Relaxed surfaces of Rb6PdGe4Cl24 (Cm)

Miller indices refer to the conventional cell with roughly a = 11.8 Å, b = 7.1 Å, c = 24.4 Å, beta = 100.0°. A slab's termination, or an adsorbate's site, needn't be the most stable one. Unless it was free, the lattice is the bulk crystal's, which may come from another functional.

A (001) slab (24 Cl, 4 Ge, 1 Pd and 6 Rb atoms), relaxed in r2SCAN+rVV10 with the first 19 atoms held:
35
Lattice="6.8767 0 0 -3.3317 6.0157 0 0 0 37.2527" pbc="T T F"
Cl -0.346 2.231 12.215
Cl 1.425 5.237 12.215
Cl 2.955 2.311 13.174
Rb -3.246 5.965 15.301
Cl -1.487 3.045 15.52
Cl 0.161 5.841 15.52
Pd 0.324 3.861 16.7
Cl 0.48 1.89 17.904
Cl 2.124 4.681 17.904
Rb 3.934 1.734 18.11
Rb 0.721 3.628 20.812
Cl 2.472 0.684 20.948
Cl 4.145 3.522 20.948
Cl 5.731 0.675 20.955
Ge 4.13 1.619 22.282
Cl -1.115 2.557 23.618
Cl 2.504 2.577 23.6
Cl 0.768 5.753 23.618
Rb -2.669 5.625 23.71
Cl -3.029 5.837 7.662
Cl -1.408 2.889 8.455
Cl 0.336 5.848 8.455
Ge -1.534 4.957 8.873
Cl 2.092 2.82 9.848
Cl -2.016 5.24 10.916
Ge 1.528 3.152 11.863
Rb 4.135 1.616 26.53
Cl 0.696 1.478 26.639
Cl -1.045 4.668 26.633
Cl 2.589 4.691 26.639
Ge -2.652 5.615 28.005
Rb 0.767 3.6 29.235
Cl 2.332 0.532 29.305
Cl 5.936 0.554 29.312
Cl 4.209 3.718 29.305

A (001) slab (24 Cl, 4 Ge, 1 Pd and 6 Rb atoms), relaxed in r2SCAN+rVV10 with the first 25 atoms held:
35
Lattice="6.8767 0 0 -3.3317 6.0157 0 0 0 41.2232" pbc="T T F"
Rb -3.246 5.965 13.413
Cl -1.487 3.045 13.632
Cl 0.161 5.841 13.632
Pd 0.324 3.861 14.812
Cl 0.48 1.89 16.016
Cl 2.124 4.681 16.016
Rb 3.934 1.734 16.222
Rb 0.721 3.628 18.924
Cl 2.472 0.684 19.06
Cl 5.731 0.675 19.067
Cl 4.145 3.522 19.06
Ge 4.13 1.619 20.394
Cl -1.115 2.557 21.73
Cl 2.504 2.577 21.712
Cl 0.768 5.753 21.73
Rb -2.669 5.625 21.822
Rb 4.134 1.616 24.64
Cl 0.698 1.482 24.75
Cl -1.038 4.664 24.747
Cl 2.587 4.687 24.75
Ge -2.65 5.614 26.102
Cl 2.325 0.529 27.415
Cl 5.93 0.558 27.407
Rb 0.762 3.603 27.407
Cl 4.209 3.725 27.415
Cl 2.522 2.566 8.589
Cl -0.596 2.394 10.055
Cl 1.162 5.377 10.055
Ge 1.321 3.274 10.185
Cl 2.262 2.719 12.002
Cl 4.123 1.623 30.234
Cl 0.675 1.609 30.717
Cl 2.464 4.646 30.717
Ge 5.721 0.681 31.234
Cl 5.442 0.846 33.325

A (101) slab (72 Cl, 12 Ge, 3 Pd and 18 Rb atoms), relaxed in r2SCAN+rVV10 with the first 60 atoms held:
105
Lattice="6.9825 0 0 0 28.5137 0 0 0 32.876" pbc="T T F"
Cl 0 4.695 12.338
Rb 3.491 4.735 12.274
Rb 0 22.938 12.716
Cl 3.491 23.117 12.7
Cl 1.747 12.619 12.96
Cl 5.236 12.619 12.96
Ge 0 2.583 13.239
Cl 3.491 9.668 13.18
Cl 1.854 25.865 13.336
Cl 5.128 25.865 13.336
Cl 1.869 16.158 13.543
Cl 5.114 16.158 13.543
Ge 3.491 11.711 13.739
Rb 3.491 0.306 14.107
Cl 0 0.439 14.098
Ge 0 8.041 14.12
Rb 0 18.663 14.427
Cl 1.636 3.189 14.737
Cl 5.346 3.189 14.737
Cl 1.717 7.018 14.818
Cl 5.266 7.018 14.818
Cl 0 10.011 14.906
Pd 3.491 16.545 15.142
Cl 1.647 21.45 15.329
Cl 5.335 21.45 15.329
Cl 3.491 11.933 15.842
Rb 0 14.411 15.901
Rb 3.491 24.327 15.946
Cl 0 24.191 15.954
Cl 1.871 16.957 16.744
Cl 5.111 16.957 16.744
Cl 1.86 27.294 16.73
Cl 5.122 27.294 16.73
Ge 0 22.069 16.847
Cl 3.491 5.007 17.028
Cl 3.491 1.533 17.348
Rb 0 1.573 17.284
Rb 3.491 19.776 17.726
Cl 0 19.955 17.71
Cl 1.744 9.456 17.97
Cl 5.238 9.456 17.97
Cl 0 6.506 18.19
Ge 3.491 27.934 18.249
Cl 1.637 22.703 18.346
Cl 5.346 22.703 18.346
Cl 1.622 12.995 18.553
Cl 5.36 12.995 18.553
Ge 0 8.549 18.749
Ge 3.491 4.879 19.13
Rb 0 25.657 19.117
Cl 3.491 25.79 19.108
Rb 3.491 15.5 19.438
Cl 1.855 0.027 19.747
Cl 5.128 0.027 19.747
Cl 1.774 3.856 19.828
Cl 5.208 3.856 19.828
Cl 3.491 6.849 19.916
Pd 0 13.382 20.152
Cl 1.844 18.288 20.339
Cl 5.138 18.288 20.339
Cl 1.737 15.306 7.786
Cl 5.245 15.306 7.786
Cl 1.618 19.045 8.8
Cl 5.365 19.045 8.8
Ge 0 14.863 8.896
Cl 0 12.789 9.377
Rb 3.491 21.555 9.657
Cl 1.842 24.598 10.307
Cl 5.14 24.598 10.307
Pd 0 19.559 10.352
Cl 0 15.938 10.716
Cl 3.491 27.361 10.937
Rb 3.491 17.514 10.982
Rb 0 27.422 11.055
Cl 1.638 1.957 11.722
Cl 5.344 1.957 11.722
Ge 3.491 25.22 11.802
Cl 1.633 20.089 11.922
Cl 5.349 20.089 11.922
Cl 0 8.191 12.01
Rb 3.491 11.459 20.648
Cl 0 8.768 20.861
Cl 3.491 20.997 21.01
Rb 0 21.167 20.976
Cl 1.618 13.805 21.736
Cl 5.365 13.805 21.736
Cl 1.619 24.085 21.749
Cl 5.363 24.085 21.749
Ge 3.491 18.874 21.905
Cl 0 1.85 22.191
Rb 3.491 26.839 22.331
Cl 0 26.832 22.394
Rb 0 16.648 22.624
Cl 3.491 16.729 22.697
Ge 0 24.71 23.331
Cl 1.848 19.478 23.387
Cl 5.135 19.478 23.387
Rb 3.491 22.498 24.041
Cl 0 22.55 24.136
Ge 0 1.593 24.29
Cl 1.657 25.303 24.775
Cl 5.326 25.303 24.775
Cl 1.735 0.556 24.903
Cl 5.247 0.556 24.903
Cl 0 3.508 25.201

A (100) slab (48 Cl, 8 Ge, 2 Pd and 12 Rb atoms), relaxed in r2SCAN+rVV10 with the first 32 atoms held:
70
Lattice="6.9825 0 0 0 24.3467 0 0 0 29.5705" pbc="T T F"
Cl 1.636 6.22 12.477
Cl 5.346 6.22 12.477
Ge 3.491 23.474 12.497
Cl 1.744 13.262 12.845
Cl 5.238 13.262 12.845
Cl 0 3.45 13.026
Rb 3.491 3.332 13.09
Pd 0 17.738 13.218
Cl 1.854 0.322 13.602
Cl 5.128 0.322 13.602
Cl 3.491 8.819 13.818
Ge 0 12.756 13.928
Rb 0 21.746 14.243
Cl 3.491 21.903 14.154
Cl 0 10.663 14.26
Cl 1.62 18.773 14.508
Cl 5.363 18.773 14.508
Rb 3.491 16.106 14.787
Rb 0 5.794 15.464
Cl 3.491 5.785 15.538
Cl 3.491 11.686 15.691
Ge 3.491 9.568 15.785
Cl 0 13.823 15.753
Cl 1.86 3.021 16.108
Cl 5.122 3.021 16.108
Rb 3.491 24.341 16.614
Cl 0 24.221 16.678
Cl 1.774 8.922 16.843
Cl 5.208 8.922 16.843
Ge 3.491 4.23 17.229
Cl 1.647 21.466 17.236
Cl 5.335 21.466 17.236
Cl 0 9.612 7.781
Cl 0 12.542 9.589
Cl 0 6.616 9.652
Ge 0 10.442 9.732
Rb 3.491 6.591 9.807
Cl 1.636 3.84 10.228
Cl 5.347 3.84 10.228
Cl 3.491 0.714 10.815
Cl 1.728 9.814 10.79
Cl 5.255 9.814 10.79
Rb 0 0.819 10.874
Ge 0 5.039 11.336
Cl 1.841 22.29 11.371
Cl 5.142 22.29 11.371
Rb 3.491 19.333 11.878
Cl 1.633 16.704 11.978
Cl 5.35 16.704 11.978
Rb 0 18.582 17.41
Cl 1.873 15.859 17.646
Cl 5.109 15.859 17.646
Cl 1.839 5.383 18.321
Cl 5.143 5.383 18.321
Ge 0 22.666 18.4
Rb 0 2.516 18.842
Cl 3.491 2.611 18.886
Cl 1.749 12.315 18.906
Cl 5.234 12.315 18.906
Pd 3.491 16.931 18.906
Cl 1.644 23.849 19.48
Cl 5.339 23.849 19.48
Rb 3.491 20.917 19.965
Cl 0 21.07 20.03
Ge 3.491 12.386 20.096
Rb 0 15.4 20.174
Cl 1.873 17.991 20.164
Cl 5.11 17.991 20.164
Cl 3.491 14.216 21.191
Cl 3.491 10.766 21.447
